Relaxed structures from a DFT study of these cases:
- interstitial H in VSi2 (P6222)
- a neutral Si vacancy in VSi2 (P6222)
- H trapped at a vacancy of Si in VSi2 (P6222)
- a neutral V vacancy in VSi2 (P6222)
- H trapped at a vacancy of V in VSi2 (P6222)
- H migration by the interstitial mechanism in VSi2 (P6222)

They can include metastable forms, forms that only their symmetry keeps from distorting, and reference structures, such as a clean host or a free molecule. Many lattices were held, and may come from another functional. Learned potentials proposed many of the starting structures, and made any amorphous part.

A supercell (1 H, 107 Si and 54 V atoms), relaxed in r2SCAN:
162
Lattice="0 0 12.6569 13.5951 0 0 -6.7976 11.7737 0" pbc="T T T"
H 1.743 1.375 0.524
V 3.411 1.972 1.038
Si 5.616 0.627 1.057
Si 10.174 0.635 1.052
V 7.923 1.96 1.053
V 12.399 2 1.056
Si 1.125 3.196 1.059
Si 5.691 3.29 1.051
Si 10.222 3.291 1.063
Si -1.163 4.564 1.053
Si 3.348 4.55 1.052
Si 7.901 4.563 1.056
V -3.4 5.888 1.056
V 1.128 5.886 1.054
V 5.658 5.883 1.055
Si -1.107 7.212 1.055
Si 3.424 7.212 1.056
Si 7.961 7.21 1.05
Si -3.427 8.497 1.06
Si 1.101 8.487 1.055
Si 5.636 8.498 1.06
V 7.931 9.747 1.065
V -1.143 9.812 1.054
V 3.412 9.82 1.056
Si 1.16 11.135 1.054
Si -3.494 11.174 1.061
Si 5.814 11.206 1.061
Si 0.058 1.241 3.054
Si 2.25 2.604 3.144
Si -2.278 10.504 3.145
Si 6.823 10.514 3.14
V 6.797 0.001 3.163
Si 4.521 1.27 3.163
Si 9.061 1.277 3.163
Si 6.792 2.646 3.162
Si 11.331 2.639 3.175
V -0.005 3.919 3.163
V 4.528 3.921 3.159
V 9.056 3.927 3.168
Si -2.269 5.197 3.166
Si 2.258 5.183 3.159
Si 6.794 5.199 3.163
Si -0.002 6.572 3.164
Si 4.527 6.573 3.161
Si 9.06 6.567 3.165
V -2.266 7.842 3.167
V 2.263 7.847 3.164
V 6.797 7.848 3.165
Si -4.529 9.114 3.173
Si -0.006 9.126 3.163
Si 4.536 9.13 3.16
Si 2.264 10.498 3.165
V -4.526 11.751 3.213
V 4.523 11.77 3.155
Si 12.508 0.652 5.232
Si 3.422 0.643 5.281
Si 7.956 0.637 5.274
V 1.125 1.964 5.277
V 5.662 1.962 5.272
V 10.195 1.961 5.275
Si -1.16 3.284 5.271
Si 3.359 3.283 5.264
Si 7.898 3.284 5.274
Si 1.154 4.563 5.272
Si 5.685 4.561 5.272
Si 10.221 4.561 5.275
V -1.137 5.889 5.275
V 3.394 5.886 5.269
V 7.927 5.886 5.276
Si -3.431 7.21 5.274
Si 1.103 7.212 5.273
Si 5.634 7.21 5.274
Si -1.107 8.489 5.274
Si 3.425 8.49 5.27
Si 7.951 8.489 5.278
V -3.403 9.818 5.272
V 1.13 9.812 5.274
V 5.664 9.812 5.267
Si -5.699 11.134 5.284
Si -1.164 11.131 5.269
Si 3.378 11.136 5.275
Si 1.105 0.639 7.388
Si 5.639 0.636 7.38
Si 10.174 0.636 7.385
V -1.133 1.962 7.378
V 3.398 1.964 7.384
V 7.931 1.962 7.383
Si 1.159 3.288 7.382
Si 5.692 3.286 7.381
Si 10.224 3.286 7.383
Si -1.162 4.562 7.382
Si 3.369 4.563 7.38
Si 7.901 4.562 7.383
V -3.4 5.888 7.384
V 1.132 5.888 7.381
V 5.664 5.887 7.382
Si -1.105 7.213 7.384
Si 3.427 7.212 7.382
Si 7.957 7.212 7.385
Si -3.43 8.489 7.386
Si 1.104 8.488 7.383
Si 5.637 8.492 7.384
V -1.132 9.812 7.385
V 3.4 9.812 7.384
V 7.929 9.812 7.392
Si -3.372 11.136 7.387
Si 1.164 11.136 7.384
Si 5.697 11.139 7.385
V 2.265 0 9.5
V 6.799 0 9.494
V 11.333 0.005 9.504
Si -0.004 1.275 9.492
Si 4.534 1.277 9.489
Si 9.065 1.277 9.492
Si 6.798 2.65 9.492
Si 11.33 2.649 9.492
Si 2.266 2.651 9.489
V 0.002 3.927 9.493
V 4.533 3.927 9.489
V 9.063 3.926 9.491
Si -2.266 5.202 9.493
Si 2.263 5.203 9.494
Si 6.797 5.202 9.491
Si 0 6.573 9.493
Si 4.531 6.576 9.493
Si 9.063 6.576 9.494
V -2.266 7.849 9.494
V 2.266 7.849 9.492
V 6.796 7.851 9.494
Si -4.533 9.131 9.499
Si 0.002 9.124 9.493
Si 4.536 9.133 9.494
Si -2.265 10.498 9.495
Si 2.27 10.5 9.497
Si 6.818 10.51 9.537
Si 3.441 0.633 11.593
Si 7.961 0.638 11.603
Si 12.52 0.656 11.635
V 1.142 1.972 11.579
V 5.668 1.962 11.602
V 10.199 1.965 11.603
Si -1.162 3.292 11.597
Si 3.376 3.291 11.591
Si 7.903 3.287 11.602
Si 1.167 4.55 11.619
Si 5.691 4.566 11.599
Si 10.22 4.565 11.603
V -1.135 5.89 11.602
V 3.397 5.89 11.604
V 7.93 5.884 11.6
Si -3.43 7.214 11.604
Si 1.105 7.209 11.602
Si 5.636 7.213 11.605
Si -1.107 8.489 11.603
Si 3.426 8.49 11.602
Si 7.952 8.498 11.596
V -3.402 9.817 11.606
V 1.131 9.813 11.602
V 5.657 9.809 11.615
Si -1.16 11.133 11.606
Si 3.381 11.139 11.608
Si -5.7 11.191 11.712

A supercell (108 Si and 53 V atoms), relaxed in r2SCAN:
161
Lattice="0 0 12.6569 13.5951 0 0 -6.7976 11.7737 0" pbc="T T T"
Si 5.626 0.637 1.048
V 3.4 1.972 1.036
V 7.93 9.803 1.036
Si 5.704 11.137 1.048
Si 1.205 0.635 1.105
Si 10.17 0.637 1.055
V -1.113 1.96 1.065
V 7.936 1.963 1.053
Si 1.17 3.277 1.059
Si 5.69 3.285 1.053
Si 10.232 3.285 1.057
Si -1.157 4.566 1.055
Si 3.371 4.563 1.056
Si 7.905 4.561 1.055
V 1.133 5.892 1.056
V 5.665 5.887 1.055
V 10.197 5.882 1.056
Si -1.109 7.208 1.055
Si 3.425 7.213 1.055
Si 7.958 7.212 1.056
Si -3.435 8.498 1.059
Si 1.097 8.489 1.057
Si 5.64 8.489 1.053
V -1.153 9.814 1.065
V 3.394 9.812 1.053
Si -3.47 11.139 1.105
Si 1.16 11.137 1.055
Si 4.517 1.28 3.142
Si 6.812 10.494 3.143
V 6.781 0 3.164
V 11.346 0 3.164
Si 0.015 1.28 3.185
Si 9.064 1.278 3.164
Si 2.266 2.627 3.163
Si 6.786 2.641 3.159
Si 11.341 2.641 3.169
V -0.001 3.932 3.16
V 4.533 3.932 3.167
V 9.064 3.922 3.164
Si -2.265 5.198 3.164
Si 2.266 5.185 3.163
Si 6.797 5.199 3.163
Si -0.001 6.576 3.164
Si 4.532 6.575 3.163
Si 9.063 6.589 3.163
V -2.264 7.842 3.16
V 6.797 7.842 3.167
V 2.266 7.852 3.164
Si -4.532 9.149 3.163
Si -0.011 9.133 3.169
Si 4.543 9.133 3.158
Si -2.28 10.494 3.186
Si 2.266 10.496 3.164
Si 3.327 0.634 5.222
Si -5.594 11.14 5.222
Si 7.957 0.638 5.273
Si 12.499 0.638 5.28
V 1.132 1.972 5.291
V 5.645 1.96 5.263
V 10.191 1.963 5.274
Si -1.157 3.285 5.274
Si 3.364 3.276 5.268
Si 7.896 3.285 5.27
Si 1.16 4.563 5.272
Si 5.688 4.566 5.272
Si 10.221 4.562 5.273
V -1.133 5.887 5.273
V 3.399 5.892 5.271
V 7.93 5.883 5.271
Si -3.426 7.211 5.272
Si 1.108 7.213 5.273
Si 5.641 7.208 5.272
Si -1.108 8.489 5.274
Si 3.433 8.49 5.27
Si 7.966 8.498 5.268
V -3.398 9.802 5.291
V 1.138 9.812 5.274
V 5.684 9.814 5.263
Si -1.17 11.137 5.28
Si 3.373 11.137 5.273
Si 1.105 0.626 7.376
Si 5.627 0.642 7.384
Si 10.17 0.638 7.382
V -1.132 1.962 7.385
V 3.401 1.962 7.386
V 7.927 1.961 7.381
Si 1.163 3.285 7.388
Si 5.688 3.283 7.38
Si 10.225 3.286 7.382
Si -1.161 4.564 7.384
Si 3.371 4.564 7.38
Si 7.901 4.561 7.382
V -3.398 5.885 7.383
V 1.132 5.89 7.383
V 5.665 5.887 7.383
Si -1.105 7.21 7.384
Si 3.428 7.213 7.382
Si 7.958 7.211 7.38
Si -3.429 8.489 7.388
Si 1.104 8.489 7.382
Si 5.641 8.492 7.38
V -5.667 9.813 7.386
V -1.134 9.813 7.385
V 3.402 9.813 7.381
Si -3.371 11.149 7.376
Si 1.159 11.137 7.382
Si 5.703 11.133 7.383
V 2.266 0 9.492
V 6.798 0 9.492
V 11.329 0 9.492
Si 0.006 1.275 9.488
Si 4.526 1.275 9.497
Si 9.064 1.277 9.492
Si 2.266 2.646 9.492
Si 6.796 2.649 9.49
Si 11.331 2.649 9.495
V 0 3.925 9.491
V 4.532 3.925 9.493
V 9.063 3.924 9.492
Si -2.265 5.2 9.493
Si 2.266 5.199 9.492
Si 6.797 5.2 9.491
Si -0.001 6.574 9.493
Si 4.532 6.574 9.491
Si 9.063 6.575 9.492
V -2.266 7.85 9.491
V 6.797 7.85 9.493
V 2.266 7.851 9.492
Si -4.532 9.128 9.492
Si -0.002 9.126 9.495
Si 4.533 9.126 9.49
Si -2.272 10.499 9.488
Si 2.265 10.498 9.492
Si 6.803 10.499 9.497
Si 3.426 0.626 11.609
Si 7.956 0.638 11.602
Si 12.5 0.642 11.601
V 1.131 1.961 11.598
V 5.663 1.961 11.599
V 10.2 1.961 11.604
Si -1.155 3.283 11.604
Si 3.369 3.285 11.596
Si 7.902 3.285 11.602
Si 1.16 4.564 11.604
Si 5.692 4.564 11.6
Si 10.225 4.562 11.602
V -1.133 5.887 11.601
V 3.4 5.889 11.601
V 7.929 5.885 11.602
Si -3.426 7.21 11.604
Si 1.104 7.213 11.602
Si 5.637 7.21 11.6
Si -1.111 8.492 11.604
Si 3.427 8.489 11.602
Si 7.96 8.49 11.596
V -3.397 9.813 11.598
V 1.129 9.813 11.604
V 5.665 9.813 11.599
Si -5.692 11.149 11.609
Si -1.171 11.132 11.601
Si 3.373 11.137 11.602

A supercell (1 H, 108 Si and 53 V atoms), relaxed in r2SCAN:
162
Lattice="0 0 12.6569 13.5951 0 0 -6.7976 11.7737 0" pbc="T T T"
Si 1.113 0.583 1.028
Si 5.629 0.635 1.05
Si 1.16 3.311 1.045
V -5.66 9.81 1.033
Si 5.672 11.116 1.049
Si 10.171 0.638 1.057
V -1.1 1.954 1.068
V 3.372 1.964 1.073
V 7.937 1.962 1.058
Si 5.696 3.286 1.06
Si 10.237 3.284 1.059
Si -1.155 4.568 1.056
Si 3.376 4.57 1.059
Si 7.909 4.561 1.057
V -3.394 5.881 1.058
V 1.137 5.895 1.055
V 5.669 5.886 1.057
Si -1.104 7.209 1.055
Si 3.43 7.216 1.055
Si 7.962 7.21 1.058
Si -3.43 8.489 1.058
Si 1.102 8.491 1.059
Si 5.645 8.486 1.052
V -1.146 9.814 1.066
V 3.395 9.81 1.054
Si -3.446 11.101 1.076
Si 1.163 11.136 1.055
H 2.306 1.204 2.192
Si 6.819 10.501 3.141
V 6.79 0.002 3.165
V 11.346 0 3.169
Si -0.009 1.278 3.2
Si 4.557 1.28 3.16
Si 9.069 1.279 3.167
Si 6.795 2.647 3.166
Si 11.345 2.643 3.171
Si 2.277 2.752 3.208
V 0.009 3.934 3.164
V 4.535 3.939 3.175
V 9.07 3.924 3.166
Si -2.26 5.2 3.167
Si 2.272 5.236 3.165
Si 6.804 5.203 3.165
Si 0.001 6.582 3.166
Si 4.543 6.581 3.167
Si 9.07 6.591 3.165
V -2.26 7.844 3.162
V 6.803 7.844 3.169
V 2.271 7.859 3.166
Si -4.527 9.148 3.167
Si -0.008 9.136 3.171
Si 4.549 9.134 3.16
Si -2.279 10.509 3.187
Si 2.27 10.498 3.166
Si 3.339 0.633 5.212
Si -5.585 11.142 5.219
Si 7.963 0.638 5.277
Si 12.499 0.639 5.285
V 1.143 1.974 5.285
V 5.663 1.963 5.277
V 10.196 1.964 5.277
Si -1.15 3.286 5.276
Si 3.393 3.28 5.295
Si 7.906 3.287 5.276
Si 1.172 4.567 5.276
Si 5.702 4.569 5.277
Si 10.229 4.563 5.276
V -1.126 5.887 5.273
V 3.409 5.896 5.277
V 7.937 5.884 5.273
Si -3.419 7.211 5.274
Si 1.113 7.216 5.276
Si 5.649 7.21 5.276
Si -1.103 8.491 5.276
Si 3.44 8.492 5.273
Si 7.973 8.497 5.27
V -3.39 9.801 5.293
V 1.143 9.812 5.277
V 5.691 9.815 5.263
Si -1.161 11.137 5.285
Si 3.377 11.137 5.276
Si 1.113 0.627 7.374
Si 5.633 0.641 7.388
Si 10.175 0.639 7.384
V -1.126 1.963 7.386
V 3.409 1.96 7.388
V 7.933 1.963 7.385
Si 1.17 3.284 7.389
Si 5.697 3.286 7.388
Si 10.232 3.287 7.385
Si -1.153 4.564 7.386
Si 3.378 4.568 7.389
Si 7.909 4.564 7.386
V -3.391 5.886 7.384
V 1.139 5.89 7.385
V 5.671 5.889 7.386
Si -1.098 7.21 7.385
Si 3.435 7.216 7.385
Si 7.965 7.211 7.381
Si -3.421 8.489 7.388
Si 1.11 8.49 7.384
Si 5.648 8.493 7.381
V -5.66 9.814 7.384
V -1.127 9.812 7.388
V 3.408 9.815 7.383
Si -3.364 11.149 7.374
Si 1.165 11.137 7.385
Si 5.708 11.134 7.381
V 2.274 0 9.492
V 6.804 0.001 9.496
V 11.335 -0.001 9.492
Si 0.013 1.274 9.488
Si 4.533 1.276 9.501
Si 9.07 1.277 9.495
Si 2.272 2.647 9.495
Si 6.802 2.648 9.495
Si 11.337 2.648 9.497
V 0.006 3.924 9.494
V 4.536 3.924 9.498
V 9.069 3.923 9.495
Si -2.259 5.198 9.494
Si 2.272 5.199 9.495
Si 6.803 5.199 9.495
Si 0.005 6.574 9.495
Si 4.537 6.574 9.494
Si 9.069 6.573 9.493
V -2.26 7.849 9.492
V 6.802 7.847 9.494
V 2.271 7.85 9.494
Si -4.527 9.124 9.488
Si 0.004 9.125 9.496
Si 4.537 9.122 9.49
Si -2.266 10.5 9.486
Si 2.271 10.497 9.493
Si 6.802 10.496 9.487
Si 3.433 0.627 11.615
Si 7.96 0.639 11.605
Si 12.505 0.636 11.6
V 1.136 1.959 11.604
V 5.673 1.957 11.603
V 10.208 1.96 11.606
Si -1.148 3.281 11.607
Si 3.371 3.28 11.607
Si 7.909 3.284 11.605
Si 1.165 4.571 11.6
Si 5.696 4.56 11.605
Si 10.232 4.56 11.604
V -1.128 5.887 11.602
V 3.407 5.885 11.604
V 7.935 5.884 11.604
Si -3.418 7.206 11.604
Si 1.109 7.214 11.604
Si 5.643 7.207 11.602
Si -1.104 8.49 11.605
Si 3.432 8.488 11.602
Si 7.967 8.481 11.596
V -3.389 9.805 11.589
V 1.136 9.812 11.604
V 5.669 9.809 11.594
Si -5.681 11.12 11.575
Si -1.164 11.13 11.603
Si 3.377 11.136 11.602

A supercell (1 H, 108 Si and 53 V atoms), relaxed in r2SCAN:
162
Lattice="0 0 12.6569 13.5951 0 0 -6.7976 11.7737 0" pbc="T T T"
V 3.4 1.991 1.013
V -5.659 9.801 1.039
Si -3.465 11.12 1.035
Si 5.705 11.138 1.05
Si 1.217 0.637 1.116
Si 5.613 0.631 1.059
Si 10.17 0.637 1.054
V -1.111 1.96 1.065
V 7.932 1.961 1.054
Si 1.171 3.284 1.055
Si 5.69 3.287 1.051
Si 10.233 3.283 1.058
Si -1.155 4.566 1.054
Si 3.37 4.569 1.054
Si 7.904 4.561 1.055
V 1.132 5.896 1.053
V 5.665 5.888 1.055
V 10.198 5.88 1.057
Si -1.108 7.212 1.056
Si 3.426 7.216 1.053
Si 7.958 7.21 1.056
Si -3.435 8.492 1.06
Si 1.102 8.49 1.052
Si 5.642 8.491 1.054
V -1.156 9.82 1.068
V 3.396 9.813 1.052
Si 1.159 11.138 1.053
Si 4.567 1.354 3.133
Si 6.82 10.506 3.141
H 3.597 0 3.162
V 6.788 0.001 3.164
V 11.342 0 3.164
Si 0.022 1.268 3.187
Si 9.064 1.276 3.164
Si 2.265 2.636 3.153
Si 11.343 2.637 3.17
Si 6.809 2.662 3.162
V 0 3.929 3.159
V 9.065 3.925 3.164
V 4.531 3.953 3.165
Si -2.262 5.194 3.166
Si 2.266 5.188 3.162
Si 6.8 5.206 3.164
Si 0.001 6.568 3.164
Si 4.535 6.58 3.162
Si 9.063 6.586 3.165
V -2.266 7.822 3.163
V 2.267 7.849 3.164
V 6.798 7.845 3.169
Si -4.532 9.138 3.174
Si 0.011 9.113 3.165
Si 4.546 9.137 3.158
Si -2.23 10.42 3.195
Si 2.266 10.499 3.163
Si -5.581 11.138 5.211
Si 7.956 0.638 5.274
Si 12.5 0.638 5.279
Si 3.332 0.654 5.293
V 1.138 1.974 5.289
V 5.642 1.954 5.259
V 10.193 1.962 5.275
Si -1.155 3.284 5.274
Si 3.363 3.282 5.267
Si 7.9 3.284 5.276
Si 1.16 4.566 5.273
Si 5.689 4.562 5.271
Si 10.223 4.559 5.275
V -1.132 5.887 5.273
V 3.4 5.894 5.271
V 7.929 5.879 5.274
Si -3.427 7.206 5.274
Si 1.107 7.213 5.273
Si 5.643 7.209 5.273
Si -1.109 8.488 5.276
Si 3.434 8.492 5.269
Si 7.967 8.492 5.273
V -3.398 9.784 5.315
V 1.134 9.814 5.274
V 5.686 9.815 5.262
Si -1.183 11.143 5.269
Si 3.372 11.137 5.274
Si 1.104 0.625 7.374
Si 5.629 0.644 7.38
Si 10.171 0.637 7.383
V -1.131 1.961 7.385
V 3.4 1.969 7.4
V 7.929 1.961 7.382
Si 1.164 3.286 7.389
Si 5.688 3.283 7.381
Si 10.226 3.285 7.383
Si -1.16 4.563 7.385
Si 3.372 4.567 7.381
Si 7.901 4.561 7.385
V 1.133 5.892 7.382
V 5.665 5.886 7.382
V 10.198 5.881 7.385
Si -1.105 7.21 7.385
Si 3.428 7.215 7.381
Si 7.957 7.208 7.381
Si -3.43 8.482 7.388
Si 1.104 8.49 7.381
Si 5.642 8.492 7.38
V -1.135 9.815 7.38
V 3.403 9.813 7.381
V 7.928 9.812 7.384
Si -3.373 11.141 7.393
Si 1.16 11.138 7.382
Si 5.704 11.133 7.382
V 2.265 0.001 9.492
V 6.797 0 9.492
V 11.33 0 9.492
Si 0.006 1.275 9.488
Si 4.532 1.275 9.495
Si 9.065 1.276 9.492
Si 2.264 2.65 9.496
Si 6.797 2.647 9.492
Si 11.332 2.648 9.495
V -0.001 3.926 9.492
V 4.532 3.926 9.495
V 9.064 3.923 9.493
Si -2.265 5.198 9.494
Si 2.265 5.201 9.491
Si 6.797 5.199 9.492
Si -0.002 6.575 9.492
Si 4.532 6.576 9.491
Si 9.063 6.573 9.493
V -2.265 7.848 9.491
V 6.797 7.849 9.493
V 2.266 7.852 9.492
Si -4.534 9.125 9.488
Si 0 9.128 9.493
Si 4.534 9.127 9.489
Si -2.266 10.5 9.489
Si 2.266 10.499 9.492
Si 6.804 10.499 9.497
Si 3.424 0.634 11.592
Si 7.957 0.637 11.602
Si 12.5 0.643 11.602
V 1.131 1.962 11.6
V 5.662 1.96 11.605
V 10.201 1.961 11.604
Si -1.155 3.283 11.605
Si 3.368 3.292 11.597
Si 7.902 3.284 11.603
Si 1.158 4.568 11.603
Si 5.692 4.565 11.6
Si 10.225 4.56 11.604
V -1.133 5.888 11.602
V 3.4 5.893 11.599
V 7.93 5.883 11.602
Si -3.425 7.207 11.604
Si 1.104 7.214 11.6
Si 5.637 7.211 11.6
Si -1.111 8.492 11.604
Si 3.428 8.491 11.601
Si 7.961 8.489 11.596
V -3.398 9.806 11.584
V 1.131 9.814 11.603
V 5.667 9.814 11.599
Si -5.693 11.149 11.611
Si -1.168 11.13 11.605
Si 3.374 11.137 11.602
